Relaxed structures from a DFT study of SiH2(NEt2)2 adsorbed on fluorinated wurtzite ZnO(10-10), with 11.9 F per nm²

They can include metastable forms and reference structures, such as a clean host or a free molecule. Learned potentials proposed many of the starting structures, and made any amorphous part.

A slab (C8F48H22N2O72SiZn96), relaxed in r2SCAN+rVV10 with the first 108 atoms held:
249
Lattice="13.9097 0 0 -5.8234 14.46 0 0 0 37" pbc="T T F"
F 13.657 0.016 5
F 5.731 2.426 5
F 11.716 4.836 5
F 3.79 7.246 5
F 9.775 9.656 5
F 1.849 12.066 5
F 2.727 1.533 5.566
F 8.711 3.943 5.566
F 0.785 6.353 5.566
F 6.77 8.763 5.566
F -1.156 11.173 5.566
F 4.829 13.583 5.566
Zn 1.245 0.408 6.164
Zn 7.229 2.818 6.164
Zn -0.696 5.228 6.164
Zn 5.288 7.638 6.164
Zn -2.637 10.048 6.164
Zn 3.347 12.458 6.164
Zn 4.421 1.987 6.353
Zn 10.405 4.397 6.353
Zn 2.48 6.807 6.353
Zn 8.464 9.217 6.353
Zn 0.539 11.627 6.353
Zn 6.523 14.037 6.353
O 8.132 1.248 6.753
O 0.207 3.658 6.753
O 6.191 6.068 6.753
O -1.734 8.478 6.753
O 4.25 10.888 6.753
O -3.675 13.298 6.753
F 5.126 0.111 6.923
F 11.11 2.521 6.923
F 3.185 4.931 6.923
F 9.169 7.341 6.923
F 1.244 9.751 6.923
F 7.228 12.161 6.923
Zn 7.046 0.009 7.645
O 13.606 0.582 7.563
Zn -0.88 2.418 7.645
O 5.681 2.992 7.563
Zn 5.105 4.829 7.645
O 11.665 5.402 7.563
Zn -2.821 7.239 7.645
O 3.74 7.812 7.563
Zn 3.163 9.649 7.645
O 9.724 10.222 7.563
Zn -4.762 12.059 7.645
O 1.798 12.632 7.563
Zn 9.713 1.339 7.679
Zn 1.788 3.749 7.679
Zn 7.772 6.159 7.679
Zn -0.153 8.569 7.679
Zn 5.831 10.979 7.679
Zn -2.094 13.389 7.679
F 2.922 2.118 7.988
F 8.906 4.528 7.988
F 0.981 6.938 7.988
F 6.965 9.348 7.988
F -0.961 11.758 7.988
F 5.024 14.168 7.988
Zn 13.888 0.024 9.412
Zn 5.962 2.434 9.412
Zn 11.947 4.844 9.412
Zn 4.021 7.254 9.412
Zn 10.005 9.664 9.412
Zn 2.08 12.074 9.412
O 6.696 0.603 9.505
O 12.681 3.013 9.505
O 4.755 5.423 9.505
O 10.739 7.833 9.505
O 2.814 10.243 9.505
O 8.798 12.653 9.505
O 9.691 1.833 9.573
O 1.766 4.242 9.573
O 7.75 6.652 9.573
O -0.175 9.062 9.573
O 5.809 11.473 9.573
O -2.116 13.883 9.573
Zn 3 1.22 9.766
Zn 8.985 3.63 9.766
Zn 1.059 6.04 9.766
Zn 7.043 8.45 9.766
Zn -0.882 10.86 9.766
Zn 5.102 13.27 9.766
Zn 8.406 0.615 10.447
Zn 11.454 1.827 10.44
Zn 0.481 3.025 10.447
Zn 3.529 4.237 10.44
Zn 6.465 5.435 10.447
Zn 9.513 6.647 10.44
Zn -1.46 7.845 10.447
Zn 1.588 9.057 10.44
Zn 4.524 10.255 10.447
Zn 7.572 11.467 10.44
Zn -3.401 12.665 10.447
Zn -0.353 13.877 10.44
O 12.227 0.025 10.519
O 1.209 1.193 10.48
O 4.302 2.435 10.519
O 7.193 3.603 10.48
O 10.286 4.845 10.519
O -0.732 6.013 10.48
O 2.361 7.255 10.519
O 5.252 8.423 10.48
O 8.345 9.665 10.519
O -2.673 10.833 10.48
O 0.42 12.075 10.519
O 3.311 13.243 10.48
O 5.251 0.017 12.304
Zn 1.426 0.609 12.347
O 8.13 1.166 12.308
O 11.191 2.403 12.28
Zn 7.427 3.004 12.346
O 3.33 4.824 12.32
O 6.23 6.005 12.341
O 9.322 7.24 12.313
Zn 5.48 7.83 12.345
O -1.696 8.412 12.345
O 1.402 9.644 12.312
Zn -2.445 10.236 12.346
O 4.282 10.828 12.339
O 7.377 12.078 12.306
Zn 3.54 12.661 12.347
O -3.655 13.243 12.335
Zn 4.521 1.838 12.381
O 0.22 3.577 12.363
Zn 10.524 4.247 12.386
Zn -0.52 5.422 12.352
Zn 2.592 6.648 12.375
Zn 8.579 9.053 12.375
Zn 0.661 11.463 12.372
Zn 6.639 13.897 12.382
Zn 6.08 10.852 13.042
Zn -1.858 13.246 13.045
Zn 9.917 1.209 13.08
Zn 2.012 3.636 13.09
Zn 8.028 6.011 13.06
Zn 0.098 8.427 13.059
O 2.725 1.822 13.242
O 8.734 4.21 13.226
O 0.808 6.62 13.22
O 6.786 9.049 13.207
O -1.13 11.452 13.199
O 4.854 13.87 13.221
O 5.74 3.014 13.327
O -2.186 5.434 13.336
O 3.8 7.832 13.333
O 9.78 10.249 13.322
O 1.862 12.648 13.337
Zn 6.921 0.011 13.39
O -0.237 0.619 13.375
Zn 12.85 2.419 13.395
Zn 5.004 4.838 13.41
Zn 10.981 7.245 13.428
Zn 3.059 9.662 13.417
Zn 9.035 12.071 13.41
F 7.915 6.909 14.839
F 0.021 9.341 14.835
F 5.975 11.696 14.844
F 9.295 1.79 14.856
F 1.99 4.513 14.895
F -1.981 14.054 14.852
Zn 2.78 1.297 15.098
O 12.073 2.907 15.063
Zn 8.796 3.719 15.123
Zn 0.819 6.124 15.117
Zn 6.804 8.565 15.098
Zn -1.094 11.003 15.1
Zn 4.881 13.372 15.103
Zn 0.11 0.034 15.213
O 6.625 0.558 15.23
Zn 6.133 2.416 15.173
Zn -1.845 4.769 15.225
Zn 4.146 7.248 15.189
Zn -3.768 9.693 15.189
Zn 2.232 12.081 15.197
O 4.761 5.42 15.262
O 10.695 7.849 15.265
O 2.793 10.232 15.265
O 8.754 12.63 15.251
F 4.188 2.486 15.838
F 10.089 4.982 15.898
F 2.214 7.326 15.881
F 8.207 9.729 15.881
F 0.317 12.133 15.92
O -0.776 6.064 16.026
O -2.672 10.95 16.035
F 6.314 14.451 15.967
O 7.202 3.662 16.069
O 5.246 8.486 16.07
O 3.331 13.312 16.09
O 1.394 0.935 16.268
Zn 3.555 4.374 16.431
Zn 8.294 0.512 16.519
Zn 9.439 6.837 16.465
Zn 1.531 9.212 16.453
Zn 7.532 11.605 16.452
Zn -0.344 14.027 16.49
Zn 11.52 1.908 16.552
Zn 6.326 5.246 16.638
Zn -1.659 7.644 16.615
Zn 4.349 10.066 16.638
Zn -3.558 12.555 16.59
F 9.81 1.562 17.301
F 7.753 6.403 17.29
F -0.149 8.718 17.257
F 5.846 11.169 17.288
F -1.995 13.532 17.314
F 2.028 3.758 17.387
Zn 1.045 2.067 17.741
F 6.829 0.123 17.783
F 12.989 2.162 17.778
F 4.851 4.798 17.834
F 10.776 7.244 17.821
F 2.852 9.643 17.815
F 8.904 11.968 17.783
H 3.636 1.681 18.094
H 7.42 13.99 18.427
H 4.978 13.913 18.525
H -3.937 13.96 19.016
C 3.895 1.714 19.156
H 4.849 2.235 19.244
H 11.361 0.889 19.399
H 6.898 12.598 19.353
C 6.939 13.693 19.365
C 5.531 14.258 19.401
H 4.038 0.686 19.489
N 1.451 1.948 19.725
H 2.848 3.516 19.692
H 0.514 3.819 19.905
C 2.842 2.457 19.956
Si 1.302 0.192 20.182
H -0.537 2.43 20.163
H 4.978 13.92 20.279
C 0.447 2.84 20.39
N 7.798 14.152 20.465
H 3.073 2.375 21.022
H 2.103 0.026 21.421
H 6.167 12.089 21.481
C 7.281 13.931 21.815
C 0.615 2.991 21.893
H 12.21 0.086 21.978
H 7.849 11.849 21.96
C 6.967 12.472 22.116
H 1.532 3.513 22.161
H -0.222 3.572 22.284
H 0.609 2.024 22.399
H 8.032 14.288 22.524
H 6.645 12.367 23.153

A slab (C8F48H22N2O72SiZn96), relaxed in r2SCAN+rVV10 with the first 108 atoms held:
249
Lattice="13.9097 0 0 -5.8234 14.46 0 0 0 37" pbc="T T F"
F 13.657 0.016 5
F 5.731 2.426 5
F 11.716 4.836 5
F 3.79 7.246 5
F 9.775 9.656 5
F 1.849 12.066 5
F 2.727 1.533 5.566
F 8.711 3.943 5.566
F 0.785 6.353 5.566
F 6.77 8.763 5.566
F -1.156 11.173 5.566
F 4.829 13.583 5.566
Zn 1.245 0.408 6.164
Zn 7.229 2.818 6.164
Zn -0.696 5.228 6.164
Zn 5.288 7.638 6.164
Zn -2.637 10.048 6.164
Zn 3.347 12.458 6.164
Zn 4.421 1.987 6.353
Zn 10.405 4.397 6.353
Zn 2.48 6.807 6.353
Zn 8.464 9.217 6.353
Zn 0.539 11.627 6.353
Zn 6.523 14.037 6.353
O 8.132 1.248 6.753
O 0.207 3.658 6.753
O 6.191 6.068 6.753
O -1.734 8.478 6.753
O 4.25 10.888 6.753
O -3.675 13.298 6.753
F 5.126 0.111 6.923
F 11.11 2.521 6.923
F 3.185 4.931 6.923
F 9.169 7.341 6.923
F 1.244 9.751 6.923
F 7.228 12.161 6.923
Zn 7.046 0.009 7.645
O 13.606 0.582 7.563
Zn -0.88 2.418 7.645
O 5.681 2.992 7.563
Zn 5.105 4.829 7.645
O 11.665 5.402 7.563
Zn -2.821 7.239 7.645
O 3.74 7.812 7.563
Zn 3.163 9.649 7.645
O 9.724 10.222 7.563
Zn -4.762 12.059 7.645
O 1.798 12.632 7.563
Zn 9.713 1.339 7.679
Zn 1.788 3.749 7.679
Zn 7.772 6.159 7.679
Zn -0.153 8.569 7.679
Zn 5.831 10.979 7.679
Zn -2.094 13.389 7.679
F 2.922 2.118 7.988
F 8.906 4.528 7.988
F 0.981 6.938 7.988
F 6.965 9.348 7.988
F -0.961 11.758 7.988
F 5.024 14.168 7.988
Zn 13.888 0.024 9.412
Zn 5.962 2.434 9.412
Zn 11.947 4.844 9.412
Zn 4.021 7.254 9.412
Zn 10.005 9.664 9.412
Zn 2.08 12.074 9.412
O 6.696 0.603 9.505
O 12.681 3.013 9.505
O 4.755 5.423 9.505
O 10.739 7.833 9.505
O 2.814 10.243 9.505
O 8.798 12.653 9.505
O 9.691 1.833 9.573
O 1.766 4.242 9.573
O 7.75 6.652 9.573
O -0.175 9.062 9.573
O 5.809 11.473 9.573
O -2.116 13.883 9.573
Zn 3 1.22 9.766
Zn 8.985 3.63 9.766
Zn 1.059 6.04 9.766
Zn 7.043 8.45 9.766
Zn -0.882 10.86 9.766
Zn 5.102 13.27 9.766
Zn 8.406 0.615 10.447
Zn 11.454 1.827 10.44
Zn 0.481 3.025 10.447
Zn 3.529 4.237 10.44
Zn 6.465 5.435 10.447
Zn 9.513 6.647 10.44
Zn -1.46 7.845 10.447
Zn 1.588 9.057 10.44
Zn 4.524 10.255 10.447
Zn 7.572 11.467 10.44
Zn -3.401 12.665 10.447
Zn -0.353 13.877 10.44
O 12.227 0.025 10.519
O 1.209 1.193 10.48
O 4.302 2.435 10.519
O 7.193 3.603 10.48
O 10.286 4.845 10.519
O -0.732 6.013 10.48
O 2.361 7.255 10.519
O 5.252 8.423 10.48
O 8.345 9.665 10.519
O -2.673 10.833 10.48
O 0.42 12.075 10.519
O 3.311 13.243 10.48
O 5.211 0.001 12.289
Zn 1.452 0.595 12.343
O 11.254 2.408 12.321
O 0.25 3.596 12.341
O 3.346 4.82 12.316
Zn -0.503 5.422 12.348
O 6.231 5.995 12.343
O 9.326 7.23 12.314
Zn 5.486 7.818 12.347
O -1.712 8.41 12.33
O 1.366 9.667 12.292
Zn -2.442 10.245 12.343
O 4.266 10.834 12.335
O 7.358 12.076 12.298
Zn 3.535 12.663 12.346
O -3.663 13.22 12.314
O 8.151 1.181 12.363
Zn 4.544 1.85 12.387
Zn 7.402 3.027 12.356
Zn 10.512 4.237 12.376
Zn 2.595 6.629 12.373
Zn 8.586 9.046 12.373
Zn 0.655 11.493 12.382
Zn 6.622 13.894 12.386
Zn 0.087 8.432 13.038
Zn 6.076 10.822 13.012
Zn 9.937 1.228 13.107
Zn 2.044 3.606 13.065
Zn 8.012 6.042 13.085
Zn -1.884 13.262 13.097
O 2.753 1.804 13.228
O 8.727 4.23 13.22
O 0.807 6.633 13.213
O 6.796 9.034 13.197
O -1.13 11.46 13.213
O -0.233 0.603 13.326
O 11.727 5.41 13.335
O 3.802 7.815 13.315
O -4.123 10.235 13.329
O 4.824 13.869 13.276
Zn 6.87 0.028 13.396
Zn -0.975 2.425 13.4
O 5.737 3.037 13.351
Zn 10.987 7.241 13.412
Zn 3.04 9.621 13.366
Zn 9.03 12.057 13.385
O 1.869 12.687 13.369
Zn 4.994 4.859 13.45
F 1.951 4.518 14.84
F 6.06 11.61 14.825
F 9.929 2.151 14.893
F 7.882 6.974 14.852
F -0.153 9.172 14.853
F -2.441 13.876 14.896
O 6.179 0.507 15.107
Zn 2.821 1.337 15.127
Zn 8.736 3.748 15.114
Zn 0.829 6.182 15.114
Zn 6.78 8.669 15.129
Zn -1.108 10.915 15.083
Zn 4.95 13.261 15.101
Zn 6.087 2.372 15.232
Zn -1.842 4.825 15.193
Zn 4.154 7.366 15.223
Zn -3.754 9.655 15.184
O 2.641 10.131 15.172
Zn 2.196 12.008 15.161
O 8.809 12.612 15.233
Zn -5.619 14.458 15.162
O 12.689 2.993 15.256
O 4.715 5.511 15.277
O 10.71 7.807 15.256
F 12.171 0.005 15.804
F 4.114 2.612 15.884
F 10.136 4.932 15.884
F 8.26 9.715 15.933
F 0.333 12.001 15.906
O 7.153 3.671 16.041
F 2.234 7.301 15.961
O 5.159 8.743 15.994
O 1.234 1.262 16.082
O -0.736 6.058 16.071
O -2.647 10.869 16.084
O 3.676 12.55 16.28
Zn 11.496 1.877 16.378
Zn 3.445 4.471 16.457
Zn 9.448 6.822 16.454
Zn 1.552 9.21 16.504
Zn 4.314 10.407 16.534
Zn 7.676 11.639 16.504
Zn -3.426 12.554 16.531
Zn -0.206 13.907 16.543
Zn 0.33 2.841 16.631
Zn 6.264 5.252 16.613
Zn -1.623 7.655 16.622
F 10.014 0.992 17.203
F 1.762 3.992 17.286
F 7.775 6.319 17.269
F -0.106 8.712 17.315
F 6.044 11.155 17.32
F -1.873 13.517 17.351
Zn 3.289 13.761 17.728
F 1.347 13.907 17.711
F 12.741 2.352 17.81
F 4.784 4.847 17.818
F 10.784 7.246 17.804
F 2.84 9.94 17.788
F -4.892 12.218 17.803
H 6.004 13.578 18.315
H 8.061 1.466 18.98
H 10.46 1.174 19.626
Si 5.537 13.044 19.615
H 12.857 0.823 19.657
H 5.32 11.591 19.738
N 3.833 13.701 19.664
H -4.812 13.852 19.682
H 2.916 11.836 19.893
C 8.365 1.393 20.026
H 1.838 13.195 20.131
C 9.677 0.649 20.179
H 1.298 1.061 20.205
H 8.486 2.408 20.406
C 2.838 12.822 20.358
C 0.8 0.124 20.463
C 13.211 0.359 20.58
H 7.554 0.923 20.584
N 6.615 13.589 20.798
H 9.992 0.632 21.227
H 12.998 1.079 21.38
H -4.587 14.228 21.398
C 3.034 12.708 21.859
H 6.328 11.912 21.986
H 7.964 12.526 22.006
C 6.913 12.836 22.012
H 4.033 12.341 22.106
H 2.311 11.997 22.262
H 2.882 13.659 22.37
C 6.613 13.599 23.295
H 5.572 13.928 23.322
H 13.071 0.021 23.394
H 6.794 12.963 24.163

A slab (C8F48H22N2O72SiZn96), relaxed in r2SCAN+rVV10 with the first 108 atoms held:
249
Lattice="13.9097 0 0 -5.8234 14.46 0 0 0 37" pbc="T T F"
F 13.657 0.016 5
F 5.731 2.426 5
F 11.716 4.836 5
F 3.79 7.246 5
F 9.775 9.656 5
F 1.849 12.066 5
F 2.727 1.533 5.566
F 8.711 3.943 5.566
F 0.785 6.353 5.566
F 6.77 8.763 5.566
F -1.156 11.173 5.566
F 4.829 13.583 5.566
Zn 1.245 0.408 6.164
Zn 7.229 2.818 6.164
Zn -0.696 5.228 6.164
Zn 5.288 7.638 6.164
Zn -2.637 10.048 6.164
Zn 3.347 12.458 6.164
Zn 4.421 1.987 6.353
Zn 10.405 4.397 6.353
Zn 2.48 6.807 6.353
Zn 8.464 9.217 6.353
Zn 0.539 11.627 6.353
Zn 6.523 14.037 6.353
O 8.132 1.248 6.753
O 0.207 3.658 6.753
O 6.191 6.068 6.753
O -1.734 8.478 6.753
O 4.25 10.888 6.753
O -3.675 13.298 6.753
F 5.126 0.111 6.923
F 11.11 2.521 6.923
F 3.185 4.931 6.923
F 9.169 7.341 6.923
F 1.244 9.751 6.923
F 7.228 12.161 6.923
Zn 7.046 0.009 7.645
O 13.606 0.582 7.563
Zn -0.88 2.418 7.645
O 5.681 2.992 7.563
Zn 5.105 4.829 7.645
O 11.665 5.402 7.563
Zn -2.821 7.239 7.645
O 3.74 7.812 7.563
Zn 3.163 9.649 7.645
O 9.724 10.222 7.563
Zn -4.762 12.059 7.645
O 1.798 12.632 7.563
Zn 9.713 1.339 7.679
Zn 1.788 3.749 7.679
Zn 7.772 6.159 7.679
Zn -0.153 8.569 7.679
Zn 5.831 10.979 7.679
Zn -2.094 13.389 7.679
F 2.922 2.118 7.988
F 8.906 4.528 7.988
F 0.981 6.938 7.988
F 6.965 9.348 7.988
F -0.961 11.758 7.988
F 5.024 14.168 7.988
Zn 13.888 0.024 9.412
Zn 5.962 2.434 9.412
Zn 11.947 4.844 9.412
Zn 4.021 7.254 9.412
Zn 10.005 9.664 9.412
Zn 2.08 12.074 9.412
O 6.696 0.603 9.505
O 12.681 3.013 9.505
O 4.755 5.423 9.505
O 10.739 7.833 9.505
O 2.814 10.243 9.505
O 8.798 12.653 9.505
O 9.691 1.833 9.573
O 1.766 4.242 9.573
O 7.75 6.652 9.573
O -0.175 9.062 9.573
O 5.809 11.473 9.573
O -2.116 13.883 9.573
Zn 3 1.22 9.766
Zn 8.985 3.63 9.766
Zn 1.059 6.04 9.766
Zn 7.043 8.45 9.766
Zn -0.882 10.86 9.766
Zn 5.102 13.27 9.766
Zn 8.406 0.615 10.447
Zn 11.454 1.827 10.44
Zn 0.481 3.025 10.447
Zn 3.529 4.237 10.44
Zn 6.465 5.435 10.447
Zn 9.513 6.647 10.44
Zn -1.46 7.845 10.447
Zn 1.588 9.057 10.44
Zn 4.524 10.255 10.447
Zn 7.572 11.467 10.44
Zn -3.401 12.665 10.447
Zn -0.353 13.877 10.44
O 12.227 0.025 10.519
O 1.209 1.193 10.48
O 4.302 2.435 10.519
O 7.193 3.603 10.48
O 10.286 4.845 10.519
O -0.732 6.013 10.48
O 2.361 7.255 10.519
O 5.252 8.423 10.48
O 8.345 9.665 10.519
O -2.673 10.833 10.48
O 0.42 12.075 10.519
O 3.311 13.243 10.48
O 5.252 0.015 12.307
Zn 1.426 0.609 12.347
O 8.132 1.165 12.314
O 11.184 2.401 12.275
Zn 7.429 3.004 12.345
O 3.334 4.824 12.32
O 6.233 6.006 12.341
O 9.324 7.241 12.313
Zn 5.484 7.832 12.347
O -1.695 8.413 12.344
O 1.399 9.643 12.312
Zn -2.447 10.236 12.346
O 4.28 10.83 12.339
O 7.374 12.078 12.304
Zn 3.538 12.664 12.349
O -3.653 13.243 12.335
Zn 4.528 1.839 12.38
O 0.22 3.577 12.362
Zn 10.529 4.247 12.386
Zn -0.518 5.422 12.352
Zn 2.596 6.647 12.375
Zn 8.579 9.054 12.375
Zn 0.655 11.461 12.371
Zn 6.632 13.897 12.383
Zn 6.077 10.853 13.042
Zn 9.916 1.213 13.095
Zn 2.013 3.637 13.088
Zn 8.029 6.015 13.064
Zn 0.099 8.422 13.061
Zn -1.858 13.25 13.051
O 2.729 1.824 13.231
O 8.737 4.213 13.222
O 0.812 6.617 13.222
O 6.788 9.052 13.21
O -1.135 11.452 13.204
O 4.85 13.872 13.227
O 5.745 3.013 13.33
O -2.183 5.435 13.338
O 3.802 7.832 13.332
O 9.779 10.25 13.325
O 1.855 12.646 13.333
Zn 6.922 0.012 13.397
O -0.239 0.619 13.367
Zn 12.847 2.416 13.385
Zn 5.008 4.837 13.411
Zn 10.984 7.243 13.426
Zn 3.058 9.659 13.413
Zn 9.031 12.073 13.403
F 7.923 6.923 14.84
F 0.012 9.33 14.839
F 5.985 11.704 14.841
F 9.304 1.789 14.883
F 1.995 4.499 14.9
F -1.999 14.062 14.862
O 12.035 2.903 15.036
Zn 2.778 1.326 15.094
Zn 8.802 3.723 15.115
Zn 0.829 6.114 15.118
Zn 6.815 8.582 15.107
Zn -1.103 10.987 15.1
Zn 4.878 13.369 15.112
Zn 0.107 0.049 15.214
O 6.619 0.554 15.241
Zn 6.144 2.416 15.178
Zn -1.841 4.761 15.226
Zn 4.155 7.254 15.188
Zn -3.77 9.685 15.185
Zn 2.214 12.061 15.187
O 8.759 12.644 15.244
O 4.772 5.427 15.26
O 10.705 7.846 15.265
O 2.788 10.218 15.264
F 4.196 2.498 15.839
F 10.093 4.982 15.904
F 2.222 7.315 15.884
F 8.211 9.755 15.895
F 0.298 12.133 15.914
O -0.766 6.049 16.03
O -2.677 10.938 16.046
F 6.312 14.454 15.965
O 7.21 3.672 16.064
O 5.251 8.497 16.068
O 3.318 13.282 16.078
O 1.359 1.022 16.235
Zn 3.579 4.389 16.445
Zn 8.284 0.468 16.544
Zn 11.472 1.907 16.523
Zn 9.452 6.838 16.468
Zn 1.539 9.198 16.457
Zn 7.53 11.641 16.458
Zn -0.37 14.023 16.486
Zn 6.344 5.258 16.636
Zn -1.646 7.632 16.614
Zn 4.352 10.074 16.643
Zn -3.562 12.551 16.557
F 9.826 1.453 17.343
F 7.767 6.418 17.293
F -0.139 8.705 17.262
F 5.854 11.172 17.283
F -2.03 13.537 17.323
F 2.055 3.804 17.418
Zn 0.968 2.177 17.685
F 12.913 2.313 17.74
F 6.803 0.085 17.791
F 4.876 4.829 17.837
F 10.789 7.25 17.823
F 2.858 9.639 17.816
F 8.885 12.094 17.798
H 3.559 1.62 18.012
H 7.784 14.247 18.788
C 3.704 1.586 19.093
H 0.443 4.381 19.123
H 4.596 0.987 19.281
H -3.469 14.405 19.347
H 3.902 2.601 19.439
N 1.228 1.707 19.631
C 2.511 0.941 19.774
Si -0.161 0.588 20.022
H -0.779 3.609 20.14
C 0.243 3.985 20.12
H 8.843 12.471 20.078
H 12.62 1.476 20.354
H 2.26 3.353 20.436
C 1.259 2.927 20.503
H 2.705 0.804 20.843
H 0.314 4.817 20.822
C 8.705 12.639 21.148
N 8.207 14.006 21.329
H 1.118 2.61 21.545
H 7.936 11.925 21.467
H -3.106 13.013 21.576
H -3.591 11.318 21.674
C -3.908 12.341 21.887
H 13.347 0.98 22.665
C 7.938 14.427 22.702
H 6.025 13.434 22.892
H -4.025 12.43 22.968
H 0.788 0.041 23.271
C 6.964 13.521 23.442
H 7.37 12.519 23.583
H 6.751 13.932 24.43
